Relaxed structures from a DFT study of these cases:
- a 2-atom Rh cluster on Si(100)-(2×1), with one H on each dimer atom
- a single Rh adatom on Si(100)-(2×1), with one H on each dimer atom
- a 3-atom Rh cluster on Si(100)-(2×1), with one H on each dimer atom

They can include metastable forms and reference structures, such as a clean host or a free molecule. Learned potentials proposed many of the starting structures, and made any amorphous part.

A slab (H24RhSi56, net moment 1 μB), relaxed in r2SCAN+rVV10 with the first 32 atoms held:
81
Lattice="10.8715 0 0 0 10.8715 0 0 0 28.8" pbc="T T F"
H 0.804 0.807 2.006
H 6.238 0.805 2
H 1.911 1.913 2.006
H 7.349 1.916 2
H 3.522 3.525 2.006
H 8.956 3.523 2
H 4.629 4.631 2.006
H 10.066 4.633 2
H 0.802 6.241 2
H 6.24 6.243 2.006
H 7.347 7.349 2.006
H 1.913 7.351 2
H 3.52 8.959 2
H 8.958 8.961 2.006
H 4.631 10.069 2
H 10.064 10.067 2.006
Si -0.001 0.001 2.928
Si 5.434 0.001 2.928
Si 2.716 2.719 2.928
Si 8.152 2.719 2.928
Si -0.001 5.437 2.928
Si 5.434 5.437 2.928
Si 2.716 8.155 2.928
Si 8.152 8.155 2.928
Si 4.076 1.36 4.287
Si 9.511 1.36 4.287
Si 1.358 4.078 4.287
Si 6.793 4.078 4.287
Si 4.076 6.796 4.287
Si 9.511 6.796 4.287
Si 1.358 9.514 4.287
Si 6.793 9.514 4.287
Si 8.123 0.025 5.643
Si 5.448 2.702 5.638
Si 10.858 2.731 5.65
Si 8.186 5.403 5.648
Si 2.692 5.466 5.643
Si 0.016 8.142 5.637
Si 2.742 10.847 5.633
Si 5.429 8.16 5.653
Si 1.369 1.348 6.931
Si 4.075 4.085 6.914
Si 6.808 6.781 6.933
Si 9.504 9.514 6.914
Si 6.794 1.388 7.081
Si 9.524 4.065 7.094
Si 1.329 6.795 7.08
Si 4.073 9.517 7.055
Si 2.722 2.731 8.232
Si 5.462 5.4 8.238
Si 8.189 8.127 8.238
Si 10.858 10.867 8.232
Si 8.16 2.713 8.498
Si 0.005 5.429 8.498
Si 2.77 8.048 8.455
Si 5.541 10.819 8.455
Rh 3.541 10.047 9.482
Si 9.581 1.263 9.724
Si 1.455 4.008 9.724
Si 6.736 4.138 9.744
Si 4.176 6.659 9.733
Si 9.451 6.853 9.744
Si 6.93 9.413 9.733
Si 3.974 1.49 9.765
Si 1.227 9.616 9.765
Si 0.508 2.209 10.902
Si 5.945 7.644 10.937
Si 4.972 3.205 10.99
Si 3.253 4.891 10.972
Si 7.651 5.938 10.952
Si 10.385 8.617 10.991
Si 8.698 10.336 10.973
Si 2.197 0.521 11.067
H 0.148 2.569 12.307
H 8.03 5.56 12.346
H 5.563 8.026 12.329
H 5.365 2.827 12.38
H 2.863 5.29 12.357
H 10.762 8.224 12.38
H 8.3 10.726 12.357
H 2.477 0.241 12.504

A slab (H24RhSi56), relaxed in PBEsol with the first 32 atoms held:
81
Lattice="10.8715 0 0 0 10.8715 0 0 0 28.8" pbc="T T F"
H 0.804 0.807 2.006
H 6.238 0.805 2
H 1.911 1.913 2.006
H 7.349 1.916 2
H 3.522 3.525 2.006
H 8.956 3.523 2
H 4.629 4.631 2.006
H 10.066 4.633 2
H 0.802 6.241 2
H 6.24 6.243 2.006
H 7.347 7.349 2.006
H 1.913 7.351 2
H 3.52 8.959 2
H 8.958 8.961 2.006
H 4.631 10.069 2
H 10.064 10.067 2.006
Si -0.001 0.001 2.928
Si 5.434 0.001 2.928
Si 2.716 2.719 2.928
Si 8.152 2.719 2.928
Si -0.001 5.437 2.928
Si 5.434 5.437 2.928
Si 2.716 8.155 2.928
Si 8.152 8.155 2.928
Si 4.076 1.36 4.287
Si 9.511 1.36 4.287
Si 1.358 4.078 4.287
Si 6.793 4.078 4.287
Si 4.076 6.796 4.287
Si 9.511 6.796 4.287
Si 1.358 9.514 4.287
Si 6.793 9.514 4.287
Si 8.135 0.018 5.621
Si 5.451 2.7 5.635
Si 2.7 5.455 5.621
Si 0.018 8.138 5.635
Si 2.743 10.847 5.64
Si 10.858 2.731 5.659
Si 8.178 5.412 5.657
Si 5.402 8.187 5.681
Si 1.373 1.345 6.941
Si 4.078 4.088 6.902
Si 6.795 6.793 6.94
Si 9.501 9.511 6.902
Si 6.817 1.371 7.035
Si 1.345 6.771 7.035
Si 9.518 4.071 7.096
Si 4.05 9.537 7.098
Si 2.742 2.735 8.227
Si 5.442 5.41 8.243
Si 8.179 8.147 8.243
Si 10.854 10.847 8.228
Si 5.578 0.046 8.521
Si 8.154 2.702 8.505
Si 0.015 5.435 8.505
Si 2.671 8.01 8.521
Rh 3.534 10.055 9.416
Si 9.593 1.253 9.726
Si 4.098 1.507 9.678
Si 1.464 3.995 9.726
Si 6.716 4.133 9.74
Si 9.456 6.873 9.74
Si 1.21 9.491 9.679
Si 4.149 6.653 9.751
Si 6.935 9.439 9.751
Si 0.562 2.155 10.883
Si 7.634 5.955 10.929
Si 5.93 7.659 10.928
Si 2.25 0.468 10.953
Si 4.948 3.216 11.024
Si 3.243 4.883 10.997
Si 10.373 8.641 11.024
Si 8.705 10.345 10.997
H 0.232 2.485 12.315
H 8.008 5.581 12.339
H 5.569 8.02 12.343
H 2.519 0.198 12.41
H 5.357 2.825 12.417
H 2.837 5.282 12.39
H 10.764 8.231 12.417
H 8.306 10.751 12.39

A slab (H24RhSi56), relaxed in rev-vdW-DF2 with the first 32 atoms held:
81
Lattice="10.8715 0 0 0 10.8715 0 0 0 28.8" pbc="T T F"
H 0.804 0.807 2.006
H 6.238 0.805 2
H 1.911 1.913 2.006
H 7.349 1.916 2
H 3.522 3.525 2.006
H 8.956 3.523 2
H 4.629 4.631 2.006
H 10.066 4.633 2
H 0.802 6.241 2
H 6.24 6.243 2.006
H 7.347 7.349 2.006
H 1.913 7.351 2
H 3.52 8.959 2
H 8.958 8.961 2.006
H 4.631 10.069 2
H 10.064 10.067 2.006
Si -0.001 0.001 2.928
Si 5.434 0.001 2.928
Si 2.716 2.719 2.928
Si 8.152 2.719 2.928
Si -0.001 5.437 2.928
Si 5.434 5.437 2.928
Si 2.716 8.155 2.928
Si 8.152 8.155 2.928
Si 4.076 1.36 4.287
Si 9.511 1.36 4.287
Si 1.358 4.078 4.287
Si 6.793 4.078 4.287
Si 4.076 6.796 4.287
Si 9.511 6.796 4.287
Si 1.358 9.514 4.287
Si 6.793 9.514 4.287
Si 5.447 2.704 5.647
Si 0.014 8.143 5.646
Si 2.746 10.844 5.643
Si 8.121 0.026 5.651
Si 10.863 2.727 5.662
Si 8.187 5.402 5.659
Si 2.692 5.468 5.651
Si 5.427 8.163 5.662
Si 4.073 4.088 6.933
Si 9.501 9.516 6.933
Si 1.377 1.341 6.958
Si 6.805 6.784 6.954
Si 6.793 1.389 7.094
Si 9.525 4.064 7.112
Si 1.329 6.797 7.094
Si 4.072 9.517 7.08
Si 2.735 2.725 8.262
Si 5.463 5.398 8.267
Si 8.191 8.126 8.267
Si 10.864 10.854 8.262
Si 8.163 2.707 8.522
Si 0.011 5.426 8.522
Si 2.771 8.045 8.472
Si 5.544 10.818 8.472
Rh 3.531 10.057 9.55
Si 9.585 1.259 9.757
Si 3.985 1.492 9.813
Si 1.458 4.004 9.757
Si 6.739 4.134 9.783
Si 4.173 6.661 9.771
Si 9.455 6.85 9.783
Si 6.928 9.416 9.771
Si 1.225 9.605 9.812
Si 0.509 2.208 10.951
Si 4.978 3.205 11.047
Si 3.25 4.894 11.021
Si 7.656 5.933 10.997
Si 5.943 7.646 10.982
Si 10.384 8.612 11.047
Si 8.696 10.339 11.021
Si 2.196 0.521 11.131
H 0.129 2.588 12.357
H 5.378 2.828 12.445
H 2.849 5.301 12.411
H 8.041 5.548 12.399
H 5.555 8.034 12.38
H 10.761 8.211 12.445
H 8.288 10.741 12.411
H 2.466 0.252 12.582

A slab (H24Rh2Si56), relaxed in r2SCAN+rVV10 with the first 32 atoms held:
82
Lattice="10.8715 0 0 0 10.8715 0 0 0 28.8" pbc="T T F"
H 0.804 0.807 2.006
H 6.238 0.805 2
H 1.911 1.913 2.006
H 7.349 1.916 2
H 3.522 3.525 2.006
H 8.956 3.523 2
H 4.629 4.631 2.006
H 10.066 4.633 2
H 0.802 6.241 2
H 6.24 6.243 2.006
H 7.347 7.349 2.006
H 1.913 7.351 2
H 3.52 8.959 2
H 8.958 8.961 2.006
H 4.631 10.069 2
H 10.064 10.067 2.006
Si -0.001 0.001 2.928
Si 5.434 0.001 2.928
Si 2.716 2.719 2.928
Si 8.152 2.719 2.928
Si -0.001 5.437 2.928
Si 5.434 5.437 2.928
Si 2.716 8.155 2.928
Si 8.152 8.155 2.928
Si 4.076 1.36 4.287
Si 9.511 1.36 4.287
Si 1.358 4.078 4.287
Si 6.793 4.078 4.287
Si 4.076 6.796 4.287
Si 9.511 6.796 4.287
Si 1.358 9.514 4.287
Si 6.793 9.514 4.287
Si 2.732 0.013 5.622
Si 2.702 5.425 5.622
Si 10.858 8.14 5.622
Si 5.446 8.17 5.622
Si 8.139 0.019 5.665
Si 5.452 2.706 5.665
Si 10.852 2.732 5.665
Si 8.165 5.419 5.665
Si 1.361 1.346 6.961
Si 4.072 4.092 6.961
Si 1.222 6.661 6.97
Si 6.78 6.799 6.961
Si 9.525 9.51 6.961
Si 4.211 9.649 6.971
Si 6.811 1.378 7.104
Si 9.493 4.06 7.104
Si 2.716 8.155 7.864
Si 2.716 2.719 8.278
Si 5.348 5.523 8.302
Si 8.152 8.155 8.278
Si 0.085 10.787 8.302
Si 8.152 2.719 8.532
Si 5.494 0.061 8.569
Si 10.81 5.377 8.569
Rh 1.59 7.029 9.438
Rh 3.843 9.28 9.438
Si 9.629 1.242 9.746
Si 6.675 4.196 9.746
Si 4.011 1.465 9.798
Si 1.422 3.973 9.798
Si 4.034 6.836 9.839
Si 9.407 6.861 9.797
Si 6.898 9.449 9.797
Si 1.399 9.473 9.839
Si 2.257 0.458 11.038
Si 0.529 2.158 11.003
Si 4.904 3.28 11.002
Si 3.177 4.98 11.038
Si 7.591 5.967 11.002
Si 5.891 7.695 11.038
Si 10.414 8.615 11.038
Si 8.713 10.342 11.002
H 2.653 0.166 12.447
H 0.134 2.515 12.398
H 5.299 2.923 12.398
H 2.78 5.272 12.447
H 7.948 5.573 12.398
H 5.6 8.091 12.447
H 10.705 8.218 12.447
H 8.356 10.737 12.398

A slab (H24Rh2Si56), relaxed in PBEsol with the first 32 atoms held:
82
Lattice="10.8715 0 0 0 10.8715 0 0 0 28.8" pbc="T T F"
H 0.804 0.807 2.006
H 6.238 0.805 2
H 1.911 1.913 2.006
H 7.349 1.916 2
H 3.522 3.525 2.006
H 8.956 3.523 2
H 4.629 4.631 2.006
H 10.066 4.633 2
H 0.802 6.241 2
H 6.24 6.243 2.006
H 7.347 7.349 2.006
H 1.913 7.351 2
H 3.52 8.959 2
H 8.958 8.961 2.006
H 4.631 10.069 2
H 10.064 10.067 2.006
Si -0.001 0.001 2.928
Si 5.434 0.001 2.928
Si 2.716 2.719 2.928
Si 8.152 2.719 2.928
Si -0.001 5.437 2.928
Si 5.434 5.437 2.928
Si 2.716 8.155 2.928
Si 8.152 8.155 2.928
Si 4.076 1.36 4.287
Si 9.511 1.36 4.287
Si 1.358 4.078 4.287
Si 6.793 4.078 4.287
Si 4.076 6.796 4.287
Si 9.511 6.796 4.287
Si 1.358 9.514 4.287
Si 6.793 9.514 4.287
Si 2.731 0.011 5.62
Si 2.703 5.428 5.62
Si 10.861 8.141 5.62
Si 5.444 8.169 5.62
Si 8.14 0.019 5.66
Si 5.452 2.707 5.66
Si 10.852 2.731 5.66
Si 8.165 5.419 5.66
Si 1.36 1.345 6.954
Si 4.073 4.093 6.954
Si 1.203 6.641 6.967
Si 6.779 6.798 6.954
Si 9.526 9.511 6.954
Si 4.231 9.669 6.967
Si 6.818 1.384 7.091
Si 9.487 4.054 7.091
Si 2.716 8.155 7.831
Si 2.716 2.719 8.267
Si 5.338 5.534 8.292
Si 8.152 8.155 8.267
Si 0.096 10.776 8.292
Si 8.152 2.719 8.527
Si 5.512 0.079 8.563
Si 10.793 5.359 8.563
Rh 1.569 7.008 9.413
Rh 3.863 9.3 9.413
Si 9.637 1.234 9.728
Si 6.668 4.204 9.728
Si 4.017 1.468 9.781
Si 1.416 3.97 9.781
Si 4.013 6.858 9.804
Si 9.403 6.854 9.781
Si 1.421 9.451 9.804
Si 6.902 9.455 9.781
Si 2.276 0.432 11.004
Si 0.551 2.132 10.976
Si 4.883 3.306 10.976
Si 3.157 5.005 11.004
Si 7.565 5.989 10.976
Si 5.865 7.714 11.004
Si 10.439 8.595 11.004
Si 8.74 10.321 10.976
H 2.659 0.153 12.431
H 0.165 2.475 12.391
H 5.268 2.963 12.391
H 2.774 5.285 12.431
H 7.908 5.604 12.391
H 5.586 8.097 12.431
H 10.719 8.213 12.431
H 8.397 10.706 12.391

A slab (H24Rh2Si56), relaxed in rev-vdW-DF2 with the first 32 atoms held:
82
Lattice="10.8715 0 0 0 10.8715 0 0 0 28.8" pbc="T T F"
H 0.804 0.807 2.006
H 6.238 0.805 2
H 1.911 1.913 2.006
H 7.349 1.916 2
H 3.522 3.525 2.006
H 8.956 3.523 2
H 4.629 4.631 2.006
H 10.066 4.633 2
H 0.802 6.241 2
H 6.24 6.243 2.006
H 7.347 7.349 2.006
H 1.913 7.351 2
H 3.52 8.959 2
H 8.958 8.961 2.006
H 4.631 10.069 2
H 10.064 10.067 2.006
Si -0.001 0.001 2.928
Si 5.434 0.001 2.928
Si 2.716 2.719 2.928
Si 8.152 2.719 2.928
Si -0.001 5.437 2.928
Si 5.434 5.437 2.928
Si 2.716 8.155 2.928
Si 8.152 8.155 2.928
Si 4.076 1.36 4.287
Si 9.511 1.36 4.287
Si 1.358 4.078 4.287
Si 6.793 4.078 4.287
Si 4.076 6.796 4.287
Si 9.511 6.796 4.287
Si 1.358 9.514 4.287
Si 6.793 9.514 4.287
Si 2.728 0.016 5.632
Si 2.706 5.422 5.632
Si 10.855 8.144 5.632
Si 5.45 8.166 5.633
Si 8.141 0.018 5.676
Si 5.451 2.707 5.676
Si 10.854 2.731 5.675
Si 8.164 5.42 5.676
Si 1.36 1.347 6.985
Si 4.073 4.092 6.985
Si 1.207 6.645 6.981
Si 6.78 6.798 6.985
Si 9.525 9.511 6.985
Si 4.226 9.664 6.981
Si 6.815 1.381 7.119
Si 9.49 4.057 7.119
Si 2.716 8.155 7.862
Si 2.716 2.719 8.31
Si 5.345 5.526 8.335
Si 8.152 8.155 8.31
Si 0.088 10.784 8.335
Si 5.503 0.07 8.599
Si 8.152 2.719 8.561
Si 10.802 5.368 8.599
Rh 1.587 7.026 9.466
Rh 3.845 9.283 9.467
Si 9.63 1.242 9.786
Si 4.011 1.462 9.836
Si 1.422 3.976 9.836
Si 6.675 4.196 9.786
Si 9.41 6.86 9.836
Si 6.895 9.449 9.836
Si 4.035 6.836 9.884
Si 1.398 9.474 9.884
Si 2.26 0.455 11.091
Si 0.526 2.163 11.053
Si 4.907 3.275 11.053
Si 3.173 4.983 11.091
Si 7.597 5.965 11.053
Si 5.888 7.699 11.091
Si 10.416 8.611 11.091
Si 8.708 10.345 11.053
H 2.664 0.163 12.508
H 0.121 2.529 12.454
H 5.312 2.909 12.454
H 2.769 5.275 12.508
H 7.962 5.559 12.454
H 5.596 8.102 12.508
H 10.708 8.207 12.508
H 8.342 10.75 12.454

A slab (H24Rh3Si56, net moment 1 μB), relaxed in r2SCAN+rVV10 with the first 32 atoms held:
83
Lattice="10.8715 0 0 0 10.8715 0 0 0 28.8" pbc="T T F"
H 0.804 0.807 2.006
H 6.238 0.805 2
H 1.911 1.913 2.006
H 7.349 1.916 2
H 3.522 3.525 2.006
H 8.956 3.523 2
H 4.629 4.631 2.006
H 10.066 4.633 2
H 0.802 6.241 2
H 6.24 6.243 2.006
H 7.347 7.349 2.006
H 1.913 7.351 2
H 3.52 8.959 2
H 8.958 8.961 2.006
H 4.631 10.069 2
H 10.064 10.067 2.006
Si -0.001 0.001 2.928
Si 5.434 0.001 2.928
Si 2.716 2.719 2.928
Si 8.152 2.719 2.928
Si -0.001 5.437 2.928
Si 5.434 5.437 2.928
Si 2.716 8.155 2.928
Si 8.152 8.155 2.928
Si 4.076 1.36 4.287
Si 9.511 1.36 4.287
Si 1.358 4.078 4.287
Si 6.793 4.078 4.287
Si 4.076 6.796 4.287
Si 9.511 6.796 4.287
Si 1.358 9.514 4.287
Si 6.793 9.514 4.287
Si 5.434 2.721 5.629
Si 8.163 5.427 5.648
Si 2.699 5.454 5.649
Si 5.424 8.169 5.639
Si 2.694 10.868 5.636
Si 8.159 10.864 5.628
Si 10.866 2.727 5.653
Si 0.031 8.144 5.665
Si 1.338 1.347 6.99
Si 6.774 1.34 6.977
Si 4.081 4.093 6.953
Si 6.817 6.826 6.961
Si 4.016 9.485 7.001
Si 9.602 9.603 6.963
Si 9.505 4.068 7.058
Si 1.353 6.763 7.095
Si 8.264 8.2 8.228
Si 2.739 2.709 8.273
Si 5.455 5.448 8.275
Si 5.367 10.865 8.33
Si 10.777 0.169 8.441
Si 8.215 2.575 8.362
Si -0.001 5.373 8.495
Si 2.724 8.139 8.465
Si 6.748 9.413 9.507
Si 4.05 1.411 9.747
Si 9.48 6.858 9.732
Si 1.345 9.611 9.692
Si 1.362 3.878 9.767
Si 6.752 4.163 9.76
Si 4.122 6.704 9.761
Rh 9.393 1.335 10.02
Rh 6.563 1.74 9.964
Si 3.172 4.86 10.927
Si 5.989 7.638 10.901
Si 2.329 0.425 10.998
Si 0.518 2.003 11.047
Si 7.699 5.942 10.972
Si 10.612 8.495 10.978
Si 4.97 3.257 11.074
Si 9.035 10.256 11.215
Rh 6.833 10.135 11.645
Si 7.851 1.37 11.844
H 2.86 5.225 12.343
H 0.158 8.031 12.334
H 5.81 8.321 12.274
H 8.074 5.614 12.379
H 2.772 10.862 12.359
H 0.406 2.458 12.472
H 5.171 3.09 12.546
H 7.904 2.101 13.144

A slab (H24Rh3Si56, net moment 1 μB), relaxed in PBEsol with the first 32 atoms held:
83
Lattice="10.8715 0 0 0 10.8715 0 0 0 28.8" pbc="T T F"
H 0.804 0.807 2.006
H 6.238 0.805 2
H 1.911 1.913 2.006
H 7.349 1.916 2
H 3.522 3.525 2.006
H 8.956 3.523 2
H 4.629 4.631 2.006
H 10.066 4.633 2
H 0.802 6.241 2
H 6.24 6.243 2.006
H 7.347 7.349 2.006
H 1.913 7.351 2
H 3.52 8.959 2
H 8.958 8.961 2.006
H 4.631 10.069 2
H 10.064 10.067 2.006
Si -0.001 0.001 2.928
Si 5.434 0.001 2.928
Si 2.716 2.719 2.928
Si 8.152 2.719 2.928
Si -0.001 5.437 2.928
Si 5.434 5.437 2.928
Si 2.716 8.155 2.928
Si 8.152 8.155 2.928
Si 4.076 1.36 4.287
Si 9.511 1.36 4.287
Si 1.358 4.078 4.287
Si 6.793 4.078 4.287
Si 4.076 6.796 4.287
Si 9.511 6.796 4.287
Si 1.358 9.514 4.287
Si 6.793 9.514 4.287
Si 5.43 2.728 5.626
Si 10.868 2.724 5.648
Si 8.162 5.426 5.643
Si 2.698 5.456 5.646
Si 5.423 8.169 5.636
Si 2.689 10.869 5.633
Si 8.157 10.866 5.628
Si 0.038 8.141 5.658
Si 9.624 9.616 6.945
Si 1.335 1.345 6.991
Si 6.767 1.348 6.972
Si 4.082 4.102 6.952
Si 9.511 4.069 7.045
Si 6.819 6.828 6.956
Si 4.005 9.478 6.993
Si 1.356 6.763 7.09
Si 8.302 8.188 8.19
Si 8.222 2.578 8.349
Si 2.745 2.706 8.264
Si 5.457 5.454 8.279
Si 5.354 10.869 8.305
Si 10.766 0.18 8.449
Si 0.012 5.362 8.48
Si 2.721 8.135 8.467
Si 6.745 9.383 9.414
Si 4.04 1.398 9.739
Si 6.764 4.142 9.732
Si 9.484 6.836 9.706
Si 1.331 9.609 9.683
Si 1.359 3.862 9.754
Si 4.122 6.704 9.769
Rh 6.54 1.707 9.916
Rh 9.35 1.316 9.992
Si 3.184 4.833 10.904
Si 7.693 5.936 10.939
Si 6.016 7.649 10.851
Si 10.585 8.488 10.948
Si 2.303 0.431 10.983
Si 0.481 1.987 11.002
Si 4.979 3.235 11.046
Si 8.962 10.205 11.143
Rh 6.744 10.083 11.565
Si 7.796 1.314 11.817
H 5.975 8.438 12.241
H 2.882 5.179 12.34
H 0.103 8.049 12.335
H 2.735 0.011 12.364
H 0.362 2.445 12.439
H 8.072 5.627 12.361
H 5.192 3.077 12.53
H 7.857 2.049 13.128

A slab (H24Rh3Si56, net moment 1 μB), relaxed in rev-vdW-DF2 with the first 32 atoms held:
83
Lattice="10.8715 0 0 0 10.8715 0 0 0 28.8" pbc="T T F"
H 0.804 0.807 2.006
H 6.238 0.805 2
H 1.911 1.913 2.006
H 7.349 1.916 2
H 3.522 3.525 2.006
H 8.956 3.523 2
H 4.629 4.631 2.006
H 10.066 4.633 2
H 0.802 6.241 2
H 6.24 6.243 2.006
H 7.347 7.349 2.006
H 1.913 7.351 2
H 3.52 8.959 2
H 8.958 8.961 2.006
H 4.631 10.069 2
H 10.064 10.067 2.006
Si -0.001 0.001 2.928
Si 5.434 0.001 2.928
Si 2.716 2.719 2.928
Si 8.152 2.719 2.928
Si -0.001 5.437 2.928
Si 5.434 5.437 2.928
Si 2.716 8.155 2.928
Si 8.152 8.155 2.928
Si 4.076 1.36 4.287
Si 9.511 1.36 4.287
Si 1.358 4.078 4.287
Si 6.793 4.078 4.287
Si 4.076 6.796 4.287
Si 9.511 6.796 4.287
Si 1.358 9.514 4.287
Si 6.793 9.514 4.287
Si 2.692 -0.001 5.645
Si 5.433 2.723 5.639
Si 5.426 8.168 5.649
Si 8.16 10.863 5.637
Si 10.867 2.726 5.664
Si 8.161 5.428 5.66
Si 2.698 5.454 5.659
Si 0.03 8.144 5.675
Si 1.339 1.347 7.012
Si 6.773 1.34 6.993
Si 4.08 4.095 6.974
Si 6.819 6.832 6.986
Si 4.016 9.486 7.015
Si 9.606 9.605 6.982
Si 9.501 4.064 7.077
Si 1.351 6.763 7.113
Si 2.739 2.711 8.305
Si 5.452 5.453 8.305
Si 8.267 8.208 8.263
Si 5.363 -0.001 8.354
Si 8.21 2.568 8.398
Si 10.775 0.17 8.471
Si 10.866 5.37 8.518
Si 2.724 8.143 8.486
Si 6.752 9.431 9.548
Si 1.35 9.615 9.723
Si 4.049 1.413 9.789
Si 1.352 3.878 9.803
Si 6.75 4.167 9.796
Si 4.122 6.715 9.795
Si 9.48 6.854 9.768
Rh 6.554 1.741 10.031
Rh 9.385 1.324 10.065
Si 5.992 7.649 10.95
Si 2.329 0.426 11.05
Si 3.157 4.876 10.971
Si 7.699 5.942 11.02
Si 10.635 8.475 11.021
Si 0.512 2.008 11.103
Si 4.958 3.273 11.131
Si 9.061 10.246 11.296
Rh 6.844 10.134 11.712
Si 7.857 1.386 11.917
H 5.801 8.331 12.334
H 2.839 5.248 12.394
H 8.082 5.606 12.434
H 0.194 8 12.38
H 2.78 10.849 12.413
H 0.405 2.478 12.535
H 5.159 3.11 12.614
H 7.944 2.124 13.223
